Relaxed structures: Pbam Ca2SnO4(010) on I4/mmm K2HgO2(001)

5 cells of Ca2SnO4(010) on 6 of K2HgO2(001), with [102] along [2-10]; the film is strained by −0.9% and −4.2% in the plane and +2.8% along its normal. The learned potential PET-MAD placed the film on the substrate, for up to three pairs of terminations. DFT then relaxed up to 6 Å on each side of the interface, with the rest of the substrate held and the rest of the film rigid, and the same atoms of each slab alone.

The strained slab of Pbam Ca2SnO4(010) alone (40 Ca, 80 O and 20 Sn atoms), relaxed in r2SCAN+rVV10:
140
Lattice="3.856 7.7119 0 -7.7119 7.7119 0 0 0 32" pbc="T T F"
O -2.55 2.802 6.808
O -3.321 5.887 6.808
O 2.077 7.429 6.808
O -4.093 8.972 6.808
O -4.864 12.056 6.808
Sn -4.048 4.066 7.392
Sn 1.35 5.609 7.392
Sn -4.819 7.151 7.392
Sn 0.579 8.694 7.392
Sn -5.59 10.236 7.392
O 0.474 3.751 7.728
O -0.297 6.836 7.729
O -6.466 8.378 7.729
O -1.068 9.921 7.728
O -1.839 13.005 7.728
Ca -1.292 3.163 9.003
Ca -2.063 6.248 9.003
Ca 3.335 7.79 9.003
Ca -2.834 9.333 9.003
Ca -3.605 12.418 9.003
O -3.288 4.262 9.246
O 2.11 5.804 9.246
O -4.06 7.347 9.246
O 1.339 8.889 9.246
O -4.831 10.432 9.246
O 0.165 1.949 10.343
O -0.607 5.034 10.343
O -1.378 8.119 10.343
O -2.149 11.204 10.343
O -2.92 14.288 10.343
Ca 1.402 3.941 10.517
Ca -4.768 5.484 10.517
Ca 0.63 7.026 10.517
Ca -5.539 8.569 10.517
Ca -0.141 10.111 10.517
O -2.217 2.982 11.822
O -2.988 6.067 11.822
O 2.41 7.609 11.822
O -3.759 9.152 11.822
O -4.53 12.237 11.822
Sn -0.558 1.758 12.245
Sn -1.329 4.843 12.245
Sn -2.101 7.928 12.245
Sn -2.872 11.012 12.245
Sn -3.643 14.097 12.245
O 0.326 3.621 12.701
O -0.445 6.706 12.701
O -6.614 8.248 12.701
O -1.216 9.791 12.701
O -1.987 12.876 12.701
Ca -4.056 5.758 14.032
Ca 1.342 7.3 14.032
Ca -4.827 8.843 14.032
Ca 0.571 10.385 14.032
Ca -5.598 11.928 14.032
O -1.282 1.578 14.144
O -2.053 4.663 14.144
O -2.824 7.747 14.144
O -3.596 10.832 14.144
O -4.367 13.917 14.144
O 0.647 5.434 15.321
O -5.523 6.977 15.321
O -0.124 8.519 15.321
O -6.294 10.062 15.321
O -0.896 11.604 15.321
Ca -0.586 3.445 15.432
Ca -1.357 6.529 15.432
Ca -7.526 8.072 15.432
Ca -2.128 9.614 15.432
Ca -2.899 12.699 15.432
O -2.372 2.85 16.764
O -3.143 5.935 16.764
O 2.255 7.478 16.764
O -3.914 9.02 16.764
O -4.685 12.105 16.764
Sn -4.028 4.073 17.22
Sn 1.371 5.615 17.22
Sn -4.799 7.158 17.22
Sn 0.599 8.7 17.22
Sn -5.57 10.243 17.22
O 0.485 3.753 17.677
O -0.286 6.837 17.677
O -6.456 8.38 17.677
O -1.057 9.922 17.677
O -1.829 13.007 17.677
Ca -1.303 3.157 19.007
Ca -2.074 6.242 19.007
Ca 3.324 7.784 19.007
Ca -2.845 9.327 19.007
Ca -3.616 12.412 19.007
O -3.303 4.255 19.118
O 2.095 5.797 19.118
O -4.074 7.34 19.118
O 1.324 8.882 19.118
O -4.845 10.424 19.118
O 0.166 1.942 20.297
O -0.605 5.026 20.297
O -1.376 8.111 20.297
O -2.147 11.196 20.297
O -2.918 14.281 20.297
Ca 1.395 3.929 20.406
Ca -4.774 5.472 20.406
Ca 0.624 7.014 20.406
Ca -5.545 8.556 20.406
Ca -0.147 10.099 20.406
O -2.21 2.973 21.728
O -2.982 6.058 21.728
O 2.417 7.6 21.728
O -3.753 9.143 21.728
O -4.524 12.227 21.728
Sn -0.555 1.751 22.189
Sn -1.326 4.835 22.189
Sn -2.097 7.92 22.189
Sn -2.868 11.005 22.189
Sn -3.639 14.09 22.189
O 0.327 3.614 22.622
O -0.445 6.699 22.622
O -6.614 8.241 22.622
O -1.216 9.783 22.622
O -1.987 12.868 22.622
Ca -4.033 5.729 23.967
Ca 1.365 7.272 23.967
Ca -4.804 8.814 23.967
Ca 0.594 10.357 23.967
Ca -5.576 11.899 23.967
O -1.243 1.567 24.108
O -2.014 4.651 24.108
O -2.785 7.736 24.108
O -3.556 10.821 24.108
O -4.328 13.906 24.108
Ca -0.355 3.475 25.202
O 0.693 5.401 25.186
Ca -1.126 6.56 25.202
O -5.477 6.943 25.186
Ca -7.296 8.102 25.202
O -0.079 8.486 25.186
Ca -1.897 9.645 25.202
O -6.248 10.028 25.186
O -0.85 11.57 25.186
Ca -2.668 12.729 25.202
